Relaxed structures: Pm-3m TbZn(110) on Fm-3m Cu(110)

3 cells of TbZn(110) on 6 of Cu(110), with [1-1-1] along [1-1-1]; the film is strained by +0.7% and +0.7% in the plane and −0.4% along its normal. The learned potential PET-MAD placed the film on the substrate, for up to three pairs of terminations. DFT then relaxed up to 6 Å on each side of the interface, with the rest of the substrate held and the rest of the film rigid, and the same atoms of each slab alone.

The interface (60 Cu, 15 Tb and 15 Zn atoms), relaxed in r2SCAN+rVV10:
90
Lattice="5.0479 3.5694 0 -5.0479 7.1388 0 0 0 38.4" pbc="T T F"
Cu -1.258 1.783 7.668
Cu 1.266 1.783 7.668
Cu -3.782 5.352 7.668
Cu -1.258 5.352 7.668
Cu 1.266 5.352 7.668
Cu -1.258 8.921 7.668
Cu -2.52 3.568 8.803
Cu 0.004 3.568 8.803
Cu 2.528 3.568 8.803
Cu -5.044 7.137 8.803
Cu -2.52 7.137 8.803
Cu 0.004 7.137 8.803
Cu -1.257 1.785 10.1
Cu 1.267 1.785 10.1
Cu -3.781 5.354 10.1
Cu -1.257 5.354 10.1
Cu 1.267 5.354 10.1
Cu -1.257 8.924 10.1
Cu 0.001 0 11.335
Cu -2.523 3.569 11.335
Cu 0.001 3.569 11.335
Cu 2.525 3.569 11.335
Cu -2.523 7.139 11.335
Cu 0.001 7.139 11.335
Cu -1.262 1.785 12.574
Cu 1.262 1.785 12.574
Cu -3.786 5.354 12.574
Cu -1.262 5.354 12.574
Cu 1.262 5.354 12.574
Cu -1.262 8.924 12.574
Cu -0.001 0.003 13.841
Cu 2.521 3.567 13.839
Cu -2.534 7.145 13.831
Cu 0 7.141 13.801
Cu 2.524 7.135 13.807
Cu 0.006 3.562 13.863
Cu -1.252 5.351 15.045
Cu -1.248 1.785 15.095
Cu 1.265 5.355 15.088
Cu -1.287 8.919 15.075
Cu 1.256 8.916 15.08
Cu 1.242 1.788 15.151
Cu -2.462 3.59 16.264
Cu 2.515 3.571 16.337
Cu -2.586 7.112 16.337
Cu -0.037 7.152 16.253
Cu -0.015 10.658 16.349
Cu 0.054 3.595 16.494
Cu -1.259 5.402 17.487
Cu -1.204 1.743 17.586
Cu 1.36 5.568 17.572
Cu 1.198 8.725 17.631
Cu -1.397 8.879 17.597
Cu 1.218 1.766 17.789
Cu -2.107 3.637 18.744
Cu 2.443 3.684 18.8
Cu -2.736 6.912 18.825
Cu -0.254 7.1 18.756
Cu -0.126 10.54 18.808
Cu 0.218 4.593 19.394
Tb -0.371 2.14 20.517
Zn -1.514 5.603 20.679
Tb -1.752 8.699 20.679
Tb 1.337 7.095 20.917
Zn -4.092 6.612 20.957
Zn 2.024 4.16 21.119
Zn 1.412 1.839 23.07
Tb 0.302 4.676 23.294
Zn 2.918 6.405 23.297
Zn -0.336 7.784 23.312
Tb 3.933 3.628 23.36
Tb -2.823 6.024 23.399
Tb -0.34 2.414 25.799
Zn 2.184 4.199 25.799
Zn -1.182 5.389 25.799
Zn -4.547 6.579 25.799
Tb 1.342 7.174 25.799
Tb -2.023 8.364 25.799
Zn 1.346 1.821 28.331
Zn -2.02 3.011 28.331
Tb 3.868 3.601 28.283
Tb 0.503 4.791 28.283
Tb -2.862 5.981 28.283
Zn -0.337 7.77 28.331
Zn 2.181 4.194 30.719
Zn -1.184 5.384 30.719
Zn -4.55 6.574 30.719
Tb -0.343 2.412 30.764
Tb 1.339 7.171 30.764
Tb -2.026 8.361 30.764

The strained slab of Pm-3m TbZn(110) alone (15 Tb and 15 Zn atoms), relaxed in r2SCAN+rVV10:
30
Lattice="5.0479 3.5694 0 -5.0479 7.1388 0 0 0 23.04" pbc="T T F"
Tb -0.359 2.394 6.61
Tb 1.327 7.157 6.61
Tb -2.037 8.349 6.61
Zn 2.162 4.182 6.666
Zn -1.198 5.372 6.666
Zn -4.56 6.561 6.666
Zn 1.325 1.804 8.998
Zn -2.041 2.994 9
Zn -0.354 7.754 8.999
Tb 3.847 3.589 9.063
Tb 0.481 4.778 9.063
Tb -2.881 5.97 9.064
Tb -0.357 2.398 11.526
Zn 2.167 4.183 11.526
Zn -1.198 5.373 11.526
Zn -4.564 6.562 11.526
Tb 1.326 7.157 11.526
Tb -2.04 8.347 11.526
Tb 3.852 3.585 14.01
Tb 0.486 4.774 14.01
Tb -2.879 5.964 14.01
Zn 1.329 1.804 14.058
Zn -2.037 2.994 14.058
Zn -0.354 7.753 14.058
Zn 2.164 4.178 16.446
Zn -1.201 5.367 16.446
Zn -4.566 6.557 16.446
Tb -0.36 2.396 16.491
Tb 1.323 7.155 16.491
Tb -2.043 8.345 16.491
